Relaxed structures from a DFT study of the etch step (*O)3SiCl + H2O(g) → (*O)3Si(OH) + HCl(g) (H2O replacing Cl) on α-cristobalite SiO2(101) with 4.9 Cl per nm²

They can include metastable forms and reference structures, such as a clean host or a free molecule. Learned potentials proposed many of the starting structures, and made any amorphous part.

A slab (Cl8H8O56Si32), relaxed in r2SCAN+rVV10 with the first 40 atoms held:
104
Lattice="12.8567 0 0 -2.0524 12.6918 0 0 0 25" pbc="T T F"
H 7.08 2.814 6
H 3.353 5.987 6
H -0.375 9.16 6
H 8.755 12.333 6
H 1.73 0.184 6.474
H 10.859 3.357 6.474
H 7.132 6.53 6.474
H 3.405 9.703 6.474
O 5.86 1.102 7.332
O 2.133 4.275 7.332
O 11.262 7.448 7.332
O 7.535 10.621 7.332
Si 6.589 2.542 7.355
Si 2.862 5.715 7.355
Si -0.866 8.888 7.355
Si 8.264 12.061 7.355
Si 2.254 0.295 7.843
O 9.267 0.518 7.774
Si 11.383 3.467 7.843
O 5.539 3.691 7.774
Si 7.656 6.64 7.843
O 1.812 6.864 7.774
Si 3.929 9.813 7.843
O 10.941 10.037 7.774
O 0 2.816 7.898
O 9.129 5.989 7.898
O 5.402 9.162 7.898
O 1.675 12.335 7.898
Si 5.232 0.017 8.345
O 2.383 1.84 8.29
Si 1.505 3.19 8.345
O 11.512 5.013 8.29
Si 10.634 6.363 8.345
O 7.785 8.186 8.29
Si 6.907 9.536 8.345
O 4.058 11.358 8.29
O 7.806 2.577 8.414
O 4.078 5.75 8.414
O 0.351 8.923 8.414
O 9.481 12.096 8.414
Si 9.103 1.719 8.842
Si 5.376 4.891 8.842
Si 1.649 8.064 8.843
Si 10.778 11.238 8.842
O 10.407 2.675 8.865
O 6.68 5.847 8.865
O 2.952 9.02 8.865
O -0.775 12.193 8.865
O 5.265 0.646 9.835
O 1.538 3.819 9.834
O 10.667 6.992 9.835
O 6.94 10.165 9.834
O 8.907 1.114 10.323
O 5.179 4.287 10.324
O 1.452 7.459 10.324
O 10.582 10.633 10.324
Si 6.448 9.913 11.35
Si 4.774 0.395 11.35
O 0.316 2.131 11.399
Si 1.047 3.568 11.35
O 9.444 5.304 11.398
Si 10.176 6.741 11.35
O 5.715 8.477 11.397
O 1.989 11.651 11.4
O 11.05 0.618 11.79
Si 9.576 1.277 11.786
O 3.735 1.552 11.779
O 7.322 3.79 11.79
Si 5.848 4.451 11.786
O 0.007 4.724 11.78
O 3.594 6.963 11.791
Si 2.121 7.623 11.786
O 9.136 7.897 11.779
O -0.133 10.136 11.792
Si -1.607 10.796 11.786
O 5.409 11.07 11.779
O 9.725 2.834 12.186
O 5.998 6.008 12.184
O 2.271 9.18 12.185
O -1.457 12.353 12.186
Si 12.533 0.976 12.32
Si 8.805 4.149 12.319
Si 5.078 7.322 12.319
Si 1.351 10.495 12.32
O 6.028 0.464 12.365
O 2.301 3.637 12.365
O 11.429 6.809 12.365
O 7.701 9.981 12.366
O 8.628 0.519 12.842
Si 3.58 2.771 12.832
O 4.9 3.693 12.843
Si -0.148 5.943 12.832
O 1.172 6.866 12.843
Si 8.981 9.115 12.832
O 10.301 10.039 12.843
Si 5.254 12.289 12.831
Cl 5.004 7.917 14.25
Cl 12.457 1.57 14.251
Cl 8.73 4.743 14.25
Cl 1.277 11.087 14.252
Cl 3.3 2.083 14.705
Cl -0.426 5.256 14.706
Cl 8.704 8.427 14.705
Cl 4.975 11.602 14.705

A slab (Cl8H10O57Si32), relaxed in r2SCAN+rVV10 with the first 40 atoms held:
107
Lattice="12.8567 0 0 -2.0524 12.6918 0 0 0 25" pbc="T T F"
H 7.08 2.814 6
H 3.353 5.987 6
H -0.375 9.16 6
H 8.755 12.333 6
H 1.73 0.184 6.474
H 10.859 3.357 6.474
H 7.132 6.53 6.474
H 3.405 9.703 6.474
O 5.86 1.102 7.332
O 2.133 4.275 7.332
O 11.262 7.448 7.332
O 7.535 10.621 7.332
Si 6.589 2.542 7.355
Si 2.862 5.715 7.355
Si -0.866 8.888 7.355
Si 8.264 12.061 7.355
Si 2.254 0.295 7.843
O 9.267 0.518 7.774
Si 11.383 3.467 7.843
O 5.539 3.691 7.774
Si 7.656 6.64 7.843
O 1.812 6.864 7.774
Si 3.929 9.813 7.843
O 10.941 10.037 7.774
O 0 2.816 7.898
O 9.129 5.989 7.898
O 5.402 9.162 7.898
O 1.675 12.335 7.898
Si 5.232 0.017 8.345
O 2.383 1.84 8.29
Si 1.505 3.19 8.345
O 11.512 5.013 8.29
Si 10.634 6.363 8.345
O 7.785 8.186 8.29
Si 6.907 9.536 8.345
O 4.058 11.358 8.29
O 7.806 2.577 8.414
O 4.078 5.75 8.414
O 0.351 8.923 8.414
O 9.481 12.096 8.414
Si 9.104 1.719 8.845
Si 5.376 4.891 8.843
Si 1.648 8.064 8.842
Si 10.778 11.237 8.841
O 10.409 2.674 8.865
O 6.679 5.847 8.866
O 2.952 9.02 8.866
O -0.775 12.194 8.866
O 5.267 0.646 9.833
O 1.542 3.82 9.834
O 10.668 6.998 9.834
O 6.933 10.166 9.833
O 8.907 1.129 10.331
O 5.181 4.284 10.327
O 1.449 7.455 10.321
O 10.582 10.626 10.32
Si 4.8 0.36 11.349
O 9.517 5.226 11.344
Si 10.194 6.691 11.346
Si 6.452 9.885 11.349
O 0.394 2.086 11.403
Si 1.08 3.543 11.353
O 5.742 8.434 11.374
O 2.012 11.616 11.38
O 11.085 0.63 11.744
Si 9.59 1.244 11.793
O 3.749 1.503 11.802
O 7.353 3.805 11.767
Si 5.873 4.435 11.779
O 0.022 4.668 11.814
O 3.603 6.945 11.768
Si 2.127 7.602 11.78
O 9.128 7.807 11.822
O -0.119 10.113 11.77
Si -1.599 10.759 11.781
O 5.393 11.005 11.811
O 5.992 5.982 12.213
O 2.276 9.154 12.199
O -1.457 12.309 12.213
O 6.06 0.423 12.348
Si 12.559 0.951 12.311
O 9.709 2.784 12.265
O 2.352 3.632 12.348
Si 8.834 4.132 12.319
Si 5.081 7.305 12.308
O 7.723 9.938 12.343
Si 1.361 10.473 12.307
O 11.454 6.772 12.355
O 8.704 0.385 12.818
Si 3.608 2.743 12.822
O 4.953 3.635 12.843
Si -0.13 5.91 12.84
O 1.193 6.827 12.837
Si 8.987 9.064 12.832
O 10.323 9.966 12.822
Si 5.274 12.249 12.85
Cl 12.459 1.561 14.239
Cl 8.807 4.908 14.188
Cl 4.989 7.921 14.232
Cl 1.273 11.093 14.231
O 7.089 2.164 14.428
H 6.232 2.603 14.438
Cl 3.329 2.097 14.718
Cl -0.401 5.256 14.728
Cl 8.694 8.457 14.732
Cl 4.983 11.538 14.716
H 7.401 2.204 15.336

A slab (Cl7H9O57Si32), relaxed in r2SCAN+rVV10 with the first 40 atoms held:
105
Lattice="12.8567 0 0 -2.0524 12.6918 0 0 0 25" pbc="T T F"
H 7.08 2.814 6
H 3.353 5.987 6
H -0.375 9.16 6
H 8.755 12.333 6
H 1.73 0.184 6.474
H 10.859 3.357 6.474
H 7.132 6.53 6.474
H 3.405 9.703 6.474
O 5.86 1.102 7.332
O 2.133 4.275 7.332
O 11.262 7.448 7.332
O 7.535 10.621 7.332
Si 6.589 2.542 7.355
Si 2.862 5.715 7.355
Si -0.866 8.888 7.355
Si 8.264 12.061 7.355
Si 2.254 0.295 7.843
O 9.267 0.518 7.774
Si 11.383 3.467 7.843
O 5.539 3.691 7.774
Si 7.656 6.64 7.843
O 1.812 6.864 7.774
Si 3.929 9.813 7.843
O 10.941 10.037 7.774
O 0 2.816 7.898
O 9.129 5.989 7.898
O 5.402 9.162 7.898
O 1.675 12.335 7.898
Si 5.232 0.017 8.345
O 2.383 1.84 8.29
Si 1.505 3.19 8.345
O 11.512 5.013 8.29
Si 10.634 6.363 8.345
O 7.785 8.186 8.29
Si 6.907 9.536 8.345
O 4.058 11.358 8.29
O 7.806 2.577 8.414
O 4.078 5.75 8.414
O 0.351 8.923 8.414
O 9.481 12.096 8.414
Si 9.102 1.717 8.846
Si 5.376 4.892 8.843
Si 1.649 8.065 8.842
Si 10.779 11.238 8.842
O 10.406 2.674 8.866
O 6.68 5.847 8.866
O 2.953 9.019 8.865
O -0.775 12.194 8.865
O 5.261 0.648 9.832
O 1.532 3.815 9.836
O 10.661 6.985 9.838
O 6.959 10.173 9.829
O 8.897 1.113 10.325
O 5.175 4.305 10.332
O 1.45 7.459 10.323
O 10.586 10.632 10.324
O 5.716 8.462 11.341
Si 6.439 9.909 11.33
Si 4.774 0.402 11.351
O 0.292 2.138 11.404
Si 1.035 3.569 11.351
O 9.452 5.288 11.41
Si 10.171 6.732 11.353
O 1.975 11.662 11.397
O 11.031 0.612 11.798
Si 9.546 1.255 11.8
O 3.732 1.561 11.772
O 7.31 3.806 11.801
Si 5.835 4.46 11.799
O 0.002 4.734 11.775
O 3.584 6.971 11.808
Si 2.109 7.632 11.788
O 9.124 7.885 11.78
O -0.141 10.145 11.82
Si -1.616 10.802 11.792
O 5.386 11.044 11.758
O 9.693 2.812 12.211
O 5.981 6.016 12.218
O 2.264 9.189 12.179
O -1.473 12.359 12.192
Si 12.511 0.98 12.324
Si 8.797 4.142 12.333
Si 5.074 7.34 12.295
Si 1.35 10.508 12.327
O 6.026 0.468 12.36
O 2.286 3.636 12.368
O 11.422 6.815 12.37
O 7.671 9.957 12.376
O 8.607 0.474 12.843
Si 3.568 2.77 12.832
Si -0.155 5.947 12.833
O 1.161 6.877 12.847
Si 8.967 9.107 12.827
O 10.278 10.041 12.835
Si 5.221 12.248 12.84
O 4.883 3.702 12.85
Cl 5.021 8.029 14.212
Cl 12.438 1.573 14.256
Cl 8.725 4.748 14.261
Cl 1.316 11.091 14.261
O 4.914 11.696 14.319
H 5.174 10.805 14.559
Cl 3.285 2.077 14.702
Cl -0.429 5.254 14.705
Cl 8.705 8.424 14.708

A slab (Cl7H9O57Si32), relaxed in r2SCAN+rVV10 with the first 40 atoms held:
105
Lattice="12.8567 0 0 -2.0524 12.6918 0 0 0 25" pbc="T T F"
H 7.08 2.814 6
H 3.353 5.987 6
H -0.375 9.16 6
H 8.755 12.333 6
H 1.73 0.184 6.474
H 10.859 3.357 6.474
H 7.132 6.53 6.474
H 3.405 9.703 6.474
O 5.86 1.102 7.332
O 2.133 4.275 7.332
O 11.262 7.448 7.332
O 7.535 10.621 7.332
Si 6.589 2.542 7.355
Si 2.862 5.715 7.355
Si -0.866 8.888 7.355
Si 8.264 12.061 7.355
Si 2.254 0.295 7.843
O 9.267 0.518 7.774
Si 11.383 3.467 7.843
O 5.539 3.691 7.774
Si 7.656 6.64 7.843
O 1.812 6.864 7.774
Si 3.929 9.813 7.843
O 10.941 10.037 7.774
O 0 2.816 7.898
O 9.129 5.989 7.898
O 5.402 9.162 7.898
O 1.675 12.335 7.898
Si 5.232 0.017 8.345
O 2.383 1.84 8.29
Si 1.505 3.19 8.345
O 11.512 5.013 8.29
Si 10.634 6.363 8.345
O 7.785 8.186 8.29
Si 6.907 9.536 8.345
O 4.058 11.358 8.29
O 7.806 2.577 8.414
O 4.078 5.75 8.414
O 0.351 8.923 8.414
O 9.481 12.096 8.414
Si 9.103 1.718 8.845
Si 5.376 4.892 8.842
Si 1.649 8.064 8.842
Si 10.779 11.238 8.843
O 10.407 2.674 8.865
O 6.681 5.846 8.865
O 2.952 9.02 8.865
O -0.775 12.194 8.865
O 5.263 0.653 9.83
O 1.534 3.815 9.837
O 10.664 6.987 9.837
O 6.948 10.169 9.831
O 8.9 1.115 10.326
O 5.176 4.296 10.327
O 1.449 7.459 10.322
O 10.592 10.634 10.326
Si 4.767 0.41 11.344
Si 6.439 9.922 11.342
O 0.287 2.145 11.406
Si 1.032 3.575 11.35
O 9.446 5.305 11.417
Si 10.171 6.745 11.353
O 5.71 8.481 11.375
O 1.974 11.667 11.392
O 11.029 0.616 11.807
Si 9.549 1.268 11.799
O 3.721 1.568 11.763
O 7.313 3.804 11.8
Si 5.84 4.465 11.791
O 0.002 4.743 11.772
O 3.59 6.969 11.796
Si 2.118 7.63 11.784
O 9.131 7.904 11.773
O -0.138 10.152 11.83
Si -1.614 10.808 11.795
O 5.402 11.078 11.759
O 9.705 2.827 12.197
O 5.989 6.02 12.197
O 2.27 9.19 12.17
O -1.47 12.367 12.189
Si 12.512 0.985 12.326
Si 8.798 4.149 12.33
Si 5.074 7.341 12.315
Si 1.358 10.507 12.318
O 6.009 0.481 12.367
O 2.281 3.641 12.373
O 11.425 6.825 12.368
O 7.687 9.98 12.367
O 8.599 0.51 12.85
Si 3.569 2.78 12.821
O 4.885 3.706 12.844
Si -0.153 5.957 12.829
O 1.167 6.882 12.846
Si 8.969 9.12 12.828
O 10.285 10.05 12.844
Si 5.221 12.272 12.837
Cl 5.004 7.974 14.234
Cl 12.447 1.576 14.26
Cl 8.722 4.738 14.265
Cl 1.339 11.098 14.259
O 4.973 11.624 14.289
Cl 3.302 2.075 14.696
Cl -0.429 5.261 14.701
Cl 8.702 8.421 14.7
H 4.39 12.056 14.914

A slab (Cl7H9O57Si32), relaxed in r2SCAN+rVV10 with the first 40 atoms held:
105
Lattice="12.8567 0 0 -2.0524 12.6918 0 0 0 25" pbc="T T F"
H 7.08 2.814 6
H 3.353 5.987 6
H -0.375 9.16 6
H 8.755 12.333 6
H 1.73 0.184 6.474
H 10.859 3.357 6.474
H 7.132 6.53 6.474
H 3.405 9.703 6.474
O 5.86 1.102 7.332
O 2.133 4.275 7.332
O 11.262 7.448 7.332
O 7.535 10.621 7.332
Si 6.589 2.542 7.355
Si 2.862 5.715 7.355
Si -0.866 8.888 7.355
Si 8.264 12.061 7.355
Si 2.254 0.294 7.843
O 9.266 0.518 7.774
Si 11.383 3.467 7.843
O 5.539 3.691 7.774
Si 7.656 6.64 7.843
O 1.812 6.864 7.774
Si 3.929 9.813 7.843
O 10.942 10.037 7.774
O 0 2.816 7.898
O 9.129 5.989 7.898
O 5.402 9.162 7.898
O 1.675 12.335 7.898
Si 5.232 0.017 8.345
O 2.383 1.84 8.29
Si 1.505 3.19 8.345
O 11.512 5.013 8.29
Si 10.634 6.363 8.345
O 7.785 8.186 8.29
Si 6.907 9.536 8.345
O 4.058 11.358 8.29
O 7.806 2.577 8.414
O 4.078 5.75 8.414
O 0.351 8.923 8.414
O 9.48 12.096 8.414
Si 9.102 1.717 8.846
Si 5.376 4.892 8.843
Si 1.648 8.064 8.84
Si 10.779 11.238 8.844
O 10.407 2.673 8.866
O 6.68 5.847 8.865
O 2.952 9.019 8.866
O -0.775 12.195 8.865
O 5.266 0.656 9.829
O 1.532 3.817 9.836
O 10.662 6.987 9.837
O 6.944 10.171 9.83
O 8.898 1.113 10.326
O 5.175 4.3 10.329
O 1.443 7.452 10.317
O 10.604 10.634 10.329
Si 4.761 0.401 11.338
Si 6.424 9.917 11.337
O 0.286 2.143 11.401
Si 1.032 3.572 11.35
O 9.445 5.297 11.41
Si 10.167 6.739 11.352
O 5.699 8.471 11.356
O 1.95 11.663 11.357
O 11.028 0.614 11.804
Si 9.545 1.26 11.8
O 3.721 1.56 11.764
O 7.309 3.804 11.802
Si 5.836 4.461 11.796
O 0.003 4.74 11.776
O 3.582 6.957 11.794
Si 2.112 7.623 11.777
O 9.125 7.897 11.773
Si -1.623 10.809 11.808
O 5.376 11.064 11.756
O -0.147 10.149 11.876
O 2.273 9.187 12.149
O 9.696 2.819 12.203
O 5.981 6.017 12.21
O -1.475 12.367 12.201
Si 12.508 0.988 12.327
Si 8.796 4.146 12.332
Si 5.066 7.337 12.304
Si 1.364 10.504 12.303
O 5.992 0.44 12.371
O 2.282 3.636 12.37
O 11.419 6.819 12.37
O 7.667 9.967 12.367
O 8.6 0.491 12.845
Si 3.566 2.77 12.825
O 4.882 3.698 12.845
Si -0.157 5.955 12.832
O 1.159 6.888 12.844
Si 8.954 9.113 12.828
O 10.264 10.052 12.843
Si 5.223 12.261 12.848
Cl 4.992 8.002 14.218
Cl 1.448 11.104 14.247
Cl 12.437 1.591 14.256
Cl 8.728 4.746 14.262
O 5.05 11.723 14.354
H 4.218 11.316 14.609
Cl 3.289 2.071 14.696
Cl -0.426 5.265 14.706
Cl 8.689 8.415 14.7

A slab (Cl7H9O57Si32), relaxed in r2SCAN+rVV10 with the first 40 atoms held:
105
Lattice="12.8567 0 0 -2.0524 12.6918 0 0 0 25" pbc="T T F"
H 7.08 2.814 6
H 3.353 5.987 6
H -0.375 9.16 6
H 8.755 12.333 6
H 1.73 0.184 6.474
H 10.859 3.357 6.474
H 7.132 6.53 6.474
H 3.405 9.703 6.474
O 5.86 1.102 7.332
O 2.133 4.275 7.332
O 11.262 7.448 7.332
O 7.535 10.621 7.332
Si 6.589 2.542 7.355
Si 2.862 5.715 7.355
Si -0.866 8.888 7.355
Si 8.264 12.061 7.355
Si 2.254 0.295 7.843
O 9.267 0.518 7.774
Si 11.383 3.467 7.843
O 5.539 3.691 7.774
Si 7.656 6.64 7.843
O 1.812 6.864 7.774
Si 3.929 9.813 7.843
O 10.941 10.037 7.774
O 0 2.816 7.898
O 9.129 5.989 7.898
O 5.402 9.162 7.898
O 1.675 12.335 7.898
Si 5.232 0.017 8.345
O 2.383 1.84 8.29
Si 1.505 3.19 8.345
O 11.512 5.013 8.29
Si 10.634 6.363 8.345
O 7.785 8.186 8.29
Si 6.907 9.536 8.345
O 4.058 11.358 8.29
O 7.806 2.577 8.414
O 4.078 5.75 8.414
O 0.351 8.923 8.414
O 9.481 12.096 8.414
Si 9.102 1.717 8.846
Si 5.377 4.893 8.843
Si 1.649 8.065 8.839
Si 10.78 11.238 8.844
O 10.407 2.673 8.865
O 6.68 5.848 8.866
O 2.952 9.02 8.866
O -0.774 12.195 8.865
O 5.266 0.655 9.829
O 1.532 3.815 9.837
O 10.662 6.987 9.837
O 6.943 10.171 9.83
O 8.898 1.111 10.325
O 5.175 4.3 10.328
O 1.443 7.453 10.316
O 10.602 10.633 10.329
Si 4.763 0.394 11.339
Si 1.032 3.566 11.35
Si 6.426 9.912 11.337
O 0.29 2.134 11.399
O 9.449 5.291 11.408
Si 10.168 6.735 11.352
O 5.705 8.464 11.354
O 1.954 11.655 11.352
O 11.028 0.61 11.803
Si 9.546 1.257 11.8
O 3.719 1.549 11.768
O 7.31 3.801 11.801
Si 5.836 4.456 11.795
O 0.002 4.732 11.778
O 3.583 6.956 11.791
Si 2.112 7.62 11.776
O 9.124 7.889 11.778
Si -1.622 10.804 11.807
O 5.375 11.054 11.759
O -0.146 10.145 11.87
O 9.697 2.815 12.206
O 5.979 6.011 12.216
O 2.272 9.183 12.154
O -1.476 12.361 12.205
Si 12.508 0.983 12.327
Si 8.797 4.143 12.331
Si 5.067 7.333 12.303
Si 1.364 10.501 12.301
O 5.994 0.432 12.372
O 2.285 3.63 12.367
O 11.421 6.815 12.367
O 7.67 9.964 12.365
O 8.6 0.486 12.843
Si 3.566 2.763 12.825
O 4.884 3.688 12.841
Si -0.156 5.949 12.832
O 1.161 6.879 12.841
Si 8.955 9.108 12.829
O 10.266 10.044 12.842
Si 5.225 12.253 12.849
Cl 4.99 8.004 14.216
Cl 1.444 11.107 14.242
Cl 12.438 1.592 14.254
Cl 8.726 4.747 14.259
O 5.062 11.719 14.357
H 4.263 11.244 14.599
Cl 3.288 2.07 14.698
Cl -0.428 5.265 14.707
Cl 8.688 8.416 14.703
